Relaxed structures from a DFT study of TaCl5 adsorbed on bare W(110)

They can include metastable forms and reference structures, such as a clean host or a free molecule. Learned potentials proposed many of the starting structures, and made any amorphous part.

A slab (Cl5TaW64), relaxed in r2SCAN+rVV10 with the first 32 atoms held:
70
Lattice="10.9511 0 0 -3.6504 10.3248 0 0 0 28" pbc="T T F"
W 0.913 1.291 5
W 3.65 1.291 5
W 6.388 1.291 5
W 9.126 1.291 5
W 0 3.872 5
W 2.738 3.872 5
W 5.476 3.872 5
W 8.213 3.872 5
W -0.913 6.453 5
W 1.825 6.453 5
W 4.563 6.453 5
W 7.301 6.453 5
W -1.825 9.034 5
W 0.913 9.034 5
W 3.65 9.034 5
W 6.388 9.034 5
W 0 0 7.235
W 2.738 0 7.235
W 5.476 0 7.235
W 8.213 0 7.235
W -0.913 2.581 7.235
W 1.825 2.581 7.235
W 4.563 2.581 7.235
W 7.301 2.581 7.235
W -1.825 5.162 7.235
W 0.913 5.162 7.235
W 3.65 5.162 7.235
W 6.388 5.162 7.235
W -2.738 7.744 7.235
W 0 7.744 7.235
W 2.738 7.744 7.235
W 5.476 7.744 7.235
W 0.898 1.304 9.474
W 3.646 1.291 9.479
W 6.369 1.269 9.469
W 9.112 1.291 9.481
W -0.014 3.882 9.48
W 2.736 3.873 9.469
W 5.488 3.861 9.492
W 8.216 3.867 9.483
W 1.84 6.449 9.468
W 4.583 6.438 9.483
W 7.316 6.443 9.486
W -0.908 6.463 9.458
W -1.83 9.044 9.466
W 0.912 9.015 9.468
W 3.653 9.027 9.48
W 6.392 9.029 9.477
W 2.716 0.01 11.617
W 1.821 2.573 11.624
W 4.482 2.614 11.635
W 0.971 5.177 11.608
W 3.665 5.166 11.632
W 5.485 7.728 11.637
W -2.742 7.785 11.623
W 0.022 7.777 11.58
W 2.765 7.76 11.637
W -3.644 10.323 11.629
W 1.844 10.294 11.646
W 4.619 10.276 11.63
W 7.318 2.543 11.712
W -1.781 5.221 11.681
W 9.996 2.608 11.776
W 6.436 5.143 11.783
Cl 5.67 1.609 13.514
Ta 8.29 3.702 13.963
Cl -1.393 5.744 14.121
Cl -0.468 2.549 14.207
Cl 6.311 5.118 14.283
Cl 7.696 2.478 15.854

A slab (Cl5TaW64), relaxed in r2SCAN+rVV10 with the first 32 atoms held:
70
Lattice="10.9511 0 0 -3.6504 10.3248 0 0 0 28" pbc="T T F"
W 0.913 1.291 5
W 3.65 1.291 5
W 6.388 1.291 5
W 9.126 1.291 5
W 0 3.872 5
W 2.738 3.872 5
W 5.476 3.872 5
W 8.213 3.872 5
W -0.913 6.453 5
W 1.825 6.453 5
W 4.563 6.453 5
W 7.301 6.453 5
W -1.825 9.034 5
W 0.913 9.034 5
W 3.65 9.034 5
W 6.388 9.034 5
W 0 0 7.235
W 2.738 0 7.235
W 5.476 0 7.235
W 8.213 0 7.235
W -0.913 2.581 7.235
W 1.825 2.581 7.235
W 4.563 2.581 7.235
W 7.301 2.581 7.235
W -1.825 5.162 7.235
W 0.913 5.162 7.235
W 3.65 5.162 7.235
W 6.388 5.162 7.235
W -2.738 7.744 7.235
W 0 7.744 7.235
W 2.738 7.744 7.235
W 5.476 7.744 7.235
W 0.9 1.302 9.482
W 3.643 1.296 9.479
W 6.377 1.282 9.47
W 9.123 1.291 9.486
W 8.191 3.847 9.459
W 0.011 3.864 9.473
W 2.723 3.88 9.483
W 5.476 3.864 9.482
W 4.576 6.441 9.476
W 7.309 6.447 9.471
W -0.897 6.482 9.459
W 1.824 6.455 9.486
W -1.818 9.037 9.482
W 0.917 9.047 9.47
W 3.654 9.032 9.472
W 6.404 9.026 9.476
W 2.736 0.002 11.626
W 5.47 0.004 11.622
W 10.937 0.01 11.627
W 1.8 2.599 11.645
W 4.561 2.582 11.626
W -1.815 5.155 11.552
W 3.636 5.173 11.627
W 5.481 7.739 11.616
W 2.767 7.753 11.62
W 4.564 10.293 11.62
W 7.281 2.561 11.668
W 10.044 2.553 11.715
W 0.941 5.167 11.715
W 6.382 5.163 11.739
W -2.74 7.749 11.739
W 0.012 7.769 11.668
Cl 8.577 2.753 13.819
Cl 0.263 6.484 13.819
Ta 8.568 5.556 14.039
Cl 6.253 5.123 14.307
Cl -2.746 7.884 14.307
Cl -1.35 4.827 15.999

A slab (Cl5TaW64), relaxed in r2SCAN+rVV10 with the first 32 atoms held:
70
Lattice="10.9511 0 0 -3.6504 10.3248 0 0 0 28" pbc="T T F"
W 0.913 1.291 5
W 3.65 1.291 5
W 6.388 1.291 5
W 9.126 1.291 5
W 0 3.872 5
W 2.738 3.872 5
W 5.476 3.872 5
W 8.213 3.872 5
W -0.913 6.453 5
W 1.825 6.453 5
W 4.563 6.453 5
W 7.301 6.453 5
W -1.825 9.034 5
W 0.913 9.034 5
W 3.65 9.034 5
W 6.388 9.034 5
W 0 0 7.235
W 2.738 0 7.235
W 5.476 0 7.235
W 8.213 0 7.235
W -0.913 2.581 7.235
W 1.825 2.581 7.235
W 4.563 2.581 7.235
W 7.301 2.581 7.235
W -1.825 5.162 7.235
W 0.913 5.162 7.235
W 3.65 5.162 7.235
W 6.388 5.162 7.235
W -2.738 7.744 7.235
W 0 7.744 7.235
W 2.738 7.744 7.235
W 5.476 7.744 7.235
W 0.893 1.305 9.484
W 3.636 1.295 9.468
W 6.383 1.281 9.459
W 9.111 1.3 9.486
W -0.013 3.883 9.493
W 2.739 3.871 9.469
W 5.489 3.862 9.48
W 8.211 3.876 9.483
W 4.578 6.439 9.474
W -0.894 6.474 9.468
W 1.829 6.452 9.479
W 7.314 6.452 9.481
W -1.828 9.041 9.48
W 3.655 9.024 9.466
W 6.385 9.04 9.477
W 0.914 9.054 9.468
W 10.942 0.016 11.637
W 1.81 2.578 11.632
W 4.505 2.567 11.608
W 0.993 5.13 11.635
W 3.654 5.17 11.624
W 2.76 7.734 11.617
W 5.469 7.745 11.629
W -0.018 7.775 11.645
W 8.157 7.792 11.629
W -0.94 10.308 11.638
W 1.803 10.292 11.581
W 4.567 10.284 11.623
W 7.257 2.523 11.681
W 9.109 5.201 11.712
W 9.99 2.601 11.784
W 6.431 5.136 11.776
Cl -0.194 6.135 13.515
Ta 8.139 4.04 13.963
Cl 6.871 1.998 14.123
Cl 5.944 5.193 14.207
Cl -0.832 2.626 14.285
Cl 8.729 5.266 15.856

A slab (Cl5TaW64), relaxed in r2SCAN+rVV10 with the first 32 atoms held:
70
Lattice="10.9511 0 0 -3.6504 10.3248 0 0 0 28" pbc="T T F"
W 0.913 1.291 5
W 3.65 1.291 5
W 6.388 1.291 5
W 9.126 1.291 5
W 0 3.872 5
W 2.738 3.872 5
W 5.476 3.872 5
W 8.213 3.872 5
W -0.913 6.453 5
W 1.825 6.453 5
W 4.563 6.453 5
W 7.301 6.453 5
W -1.825 9.034 5
W 0.913 9.034 5
W 3.65 9.034 5
W 6.388 9.034 5
W 0 0 7.235
W 2.738 0 7.235
W 5.476 0 7.235
W 8.213 0 7.235
W -0.913 2.581 7.235
W 1.825 2.581 7.235
W 4.563 2.581 7.235
W 7.301 2.581 7.235
W -1.825 5.162 7.235
W 0.913 5.162 7.235
W 3.65 5.162 7.235
W 6.388 5.162 7.235
W -2.738 7.744 7.235
W 0 7.744 7.235
W 2.738 7.744 7.235
W 5.476 7.744 7.235
W 4.583 6.468 9.448
W 0.919 1.286 9.477
W 3.648 1.28 9.489
W 6.382 1.293 9.488
W 9.126 1.296 9.48
W 2.74 3.844 9.487
W 0.012 3.867 9.487
W 5.479 3.876 9.496
W 8.206 3.889 9.467
W -0.906 6.447 9.47
W 1.825 6.455 9.47
W 7.304 6.451 9.474
W -1.826 9.03 9.479
W 0.914 9.013 9.458
W 3.643 9.045 9.474
W 6.39 9.038 9.483
W 0.016 0.011 11.643
W 7.343 2.569 11.643
W 10.022 2.559 11.61
W 9.102 5.148 11.619
W 3.699 5.244 11.556
W -2.725 7.725 11.635
W 0.003 7.722 11.622
W 5.509 7.76 11.594
W -0.919 10.324 11.632
W 4.621 10.287 11.638
W 0.856 5.156 11.662
W 2.706 7.764 11.676
W 1.821 10.261 11.662
W 1.874 2.571 11.75
W 4.527 2.566 11.753
W 6.394 5.137 11.793
Cl 6.05 1.507 13.509
Cl 1.257 3.859 13.909
Ta 3.766 4.012 13.91
Cl 3.321 6.496 13.855
Cl 6.067 4.827 14.316
Cl 3.768 2.526 15.696

A slab (Cl5TaW64), relaxed in rev-vdW-DF2 with the first 32 atoms held:
70
Lattice="10.9873 0 0 -3.6624 10.3589 0 0 0 28.0924" pbc="T T F"
W 0.916 1.295 5.016
W 3.662 1.295 5.016
W 6.409 1.295 5.016
W 9.156 1.295 5.016
W 0 3.885 5.016
W 2.747 3.885 5.016
W 5.494 3.885 5.016
W 8.24 3.885 5.016
W -0.916 6.474 5.016
W 1.831 6.474 5.016
W 4.578 6.474 5.016
W 7.325 6.474 5.016
W -1.831 9.064 5.016
W 0.916 9.064 5.016
W 3.662 9.064 5.016
W 6.409 9.064 5.016
W 0 0 7.259
W 2.747 0 7.259
W 5.494 0 7.259
W 8.24 0 7.259
W -0.916 2.59 7.259
W 1.831 2.59 7.259
W 4.578 2.59 7.259
W 7.325 2.59 7.259
W -1.831 5.179 7.259
W 0.916 5.179 7.259
W 3.662 5.179 7.259
W 6.409 5.179 7.259
W -2.747 7.77 7.259
W 0 7.77 7.259
W 2.747 7.77 7.259
W 5.494 7.77 7.259
W 0.903 1.306 9.512
W 3.655 1.3 9.508
W 6.398 1.285 9.498
W 9.154 1.296 9.514
W 0.012 3.876 9.499
W 2.732 3.892 9.512
W 5.494 3.877 9.51
W 8.218 3.86 9.485
W -0.9 6.504 9.485
W 1.829 6.476 9.514
W 4.592 6.462 9.505
W 7.334 6.468 9.5
W -1.824 9.066 9.51
W 0.921 9.078 9.498
W 3.667 9.061 9.501
W 6.426 9.055 9.506
W -1.815 5.168 11.585
W 5.501 7.763 11.65
W 2.747 0.003 11.662
W 5.488 0.004 11.659
W 10.975 0.009 11.663
W 1.809 2.606 11.682
W 4.575 2.588 11.662
W 7.301 2.571 11.696
W 10.081 2.56 11.742
W 0.946 5.181 11.742
W 3.65 5.188 11.663
W 0.01 7.798 11.696
W 2.779 7.782 11.654
W 4.577 10.324 11.654
W 6.406 5.18 11.769
W 8.238 7.772 11.769
Cl 8.613 2.77 13.847
Cl 0.259 6.494 13.847
Ta 8.578 5.587 14.081
Cl 6.257 5.132 14.341
Cl -2.753 7.928 14.341
Cl -1.355 4.843 16.035

A slab (Cl5TaW64), relaxed in vdW-DF2 with the first 32 atoms held:
70
Lattice="11.2424 0 0 -3.7475 10.5994 0 0 0 28.7448" pbc="T T F"
W 0.937 1.325 5.133
W 3.747 1.325 5.133
W 6.558 1.325 5.133
W 9.369 1.325 5.133
W 0 3.975 5.133
W 2.811 3.975 5.133
W 5.622 3.975 5.133
W 8.431 3.975 5.133
W -0.937 6.625 5.133
W 1.873 6.625 5.133
W 4.684 6.625 5.133
W 7.495 6.625 5.133
W -1.874 9.274 5.133
W 0.937 9.274 5.133
W 3.747 9.274 5.133
W 6.558 9.274 5.133
W 0 0 7.428
W 2.811 0 7.428
W 5.622 0 7.428
W 8.431 0 7.428
W -0.937 2.65 7.428
W 1.873 2.65 7.428
W 4.684 2.65 7.428
W 7.495 2.65 7.428
W -1.874 5.299 7.428
W 0.937 5.299 7.428
W 3.747 5.299 7.428
W 6.558 5.299 7.428
W -2.811 7.95 7.428
W 0 7.95 7.428
W 2.811 7.95 7.428
W 5.622 7.95 7.428
W 0.928 1.334 9.724
W 3.747 1.325 9.721
W 6.566 1.312 9.739
W 9.372 1.322 9.741
W -0.003 3.977 9.724
W 2.799 3.98 9.724
W 5.619 3.97 9.719
W 8.416 3.958 9.731
W -0.926 6.645 9.731
W 1.878 6.623 9.741
W 4.697 6.62 9.731
W 7.514 6.611 9.738
W -1.87 9.278 9.719
W 0.952 9.271 9.739
W 3.764 9.262 9.71
W 6.566 9.264 9.731
W 2.835 0.019 11.922
W 5.622 -0.001 11.922
W 4.674 2.62 11.922
W 7.44 2.645 11.945
W 1.856 2.663 11.945
W 3.766 5.25 11.917
W -0.014 8.003 11.944
W 5.616 7.953 11.928
W -3.695 10.598 11.917
W -0.9 2.646 11.985
W -1.871 5.297 11.993
W 0.953 5.266 11.985
W 6.55 5.269 12.034
W 2.87 7.932 11.972
W -2.785 7.967 12.034
W 4.72 10.549 11.972
Cl 8.723 1.748 13.999
Cl 1.259 7.092 13.998
Ta 8.308 6.049 14.363
Cl 6.187 5.017 14.784
Cl -2.668 8.393 14.783
Cl -1.497 5.033 15.908

A slab (Cl5TaW64), relaxed in rev-vdW-DF2 with the first 32 atoms held:
70
Lattice="10.9873 0 0 -3.6624 10.3589 0 0 0 28.0924" pbc="T T F"
W 0.916 1.295 5.016
W 3.662 1.295 5.016
W 6.409 1.295 5.016
W 9.156 1.295 5.016
W 0 3.885 5.016
W 2.747 3.885 5.016
W 5.494 3.885 5.016
W 8.24 3.885 5.016
W -0.916 6.474 5.016
W 1.831 6.474 5.016
W 4.578 6.474 5.016
W 7.325 6.474 5.016
W -1.831 9.064 5.016
W 0.916 9.064 5.016
W 3.662 9.064 5.016
W 6.409 9.064 5.016
W 0 0 7.259
W 2.747 0 7.259
W 5.494 0 7.259
W 8.24 0 7.259
W -0.916 2.59 7.259
W 1.831 2.59 7.259
W 4.578 2.59 7.259
W 7.325 2.59 7.259
W -1.831 5.179 7.259
W 0.916 5.179 7.259
W 3.662 5.179 7.259
W 6.409 5.179 7.259
W -2.747 7.77 7.259
W 0 7.77 7.259
W 2.747 7.77 7.259
W 5.494 7.77 7.259
W 0.906 1.296 9.502
W 3.657 1.287 9.489
W 6.4 1.307 9.514
W 9.137 1.316 9.504
W 0.004 3.884 9.508
W 2.762 3.873 9.514
W 5.492 3.882 9.503
W 8.236 3.892 9.504
W -0.909 6.468 9.505
W 1.84 6.46 9.509
W 4.58 6.478 9.517
W 7.337 6.501 9.464
W -1.828 9.068 9.503
W 0.922 9.051 9.5
W 3.662 9.068 9.52
W 6.398 9.075 9.51
W -0.94 10.329 11.637
W 1.783 10.347 11.647
W -0.001 0.003 11.665
W 8.219 0.027 11.69
W 4.54 2.542 11.737
W 1.783 2.582 11.658
W 10.069 2.589 11.656
W -1.817 5.189 11.661
W 0.919 5.178 11.662
W 6.432 5.206 11.654
W 5.559 7.748 11.685
W 0.014 7.76 11.677
W 2.717 7.785 11.692
W 8.233 7.768 11.653
W 7.302 2.608 11.799
W 3.685 5.15 11.784
Cl 4.269 8.652 13.603
Ta 5.693 4.179 13.976
Cl 4.28 2.169 14.181
Cl 7.51 2.55 14.308
Cl 3.537 5.319 14.292
Cl 6.76 5.694 15.359

A slab (Cl5TaW64), relaxed in vdW-DF2 with the first 32 atoms held:
70
Lattice="11.2424 0 0 -3.7475 10.5994 0 0 0 28.7448" pbc="T T F"
W 0.937 1.325 5.133
W 3.747 1.325 5.133
W 6.558 1.325 5.133
W 9.369 1.325 5.133
W 0 3.975 5.133
W 2.811 3.975 5.133
W 5.622 3.975 5.133
W 8.431 3.975 5.133
W -0.937 6.625 5.133
W 1.873 6.625 5.133
W 4.684 6.625 5.133
W 7.495 6.625 5.133
W -1.874 9.274 5.133
W 0.937 9.274 5.133
W 3.747 9.274 5.133
W 6.558 9.274 5.133
W 0 0 7.428
W 2.811 0 7.428
W 5.622 0 7.428
W 8.431 0 7.428
W -0.937 2.65 7.428
W 1.873 2.65 7.428
W 4.684 2.65 7.428
W 7.495 2.65 7.428
W -1.874 5.299 7.428
W 0.937 5.299 7.428
W 3.747 5.299 7.428
W 6.558 5.299 7.428
W -2.811 7.95 7.428
W 0 7.95 7.428
W 2.811 7.95 7.428
W 5.622 7.95 7.428
W 0.927 1.326 9.724
W 3.742 1.318 9.713
W 6.548 1.34 9.739
W 9.347 1.346 9.729
W 0.004 3.975 9.729
W 2.828 3.963 9.741
W 5.619 3.971 9.736
W 8.423 3.984 9.731
W -0.929 6.618 9.726
W 1.885 6.612 9.737
W 4.69 6.626 9.748
W 7.506 6.652 9.685
W -1.87 9.278 9.725
W 0.943 9.262 9.721
W 3.749 9.278 9.747
W 6.547 9.284 9.735
W 0.004 0.009 11.934
W 1.825 2.64 11.928
W -0.934 2.653 11.927
W -1.863 5.316 11.929
W 0.937 5.292 11.934
W 8.421 7.948 11.923
W -0.962 10.565 11.91
W 1.821 10.585 11.914
W 8.409 0.038 11.961
W 4.642 2.594 12.021
W 6.574 5.321 11.953
W 0.014 7.938 11.95
W 5.699 7.923 11.959
W 2.765 7.964 11.962
W 7.484 2.664 12.073
W 3.761 5.271 12.06
Cl 4.417 8.852 13.974
Ta 5.849 4.299 14.343
Cl 4.411 2.236 14.566
Cl 7.706 2.641 14.692
Cl 3.644 5.45 14.678
Cl 6.928 5.839 15.757
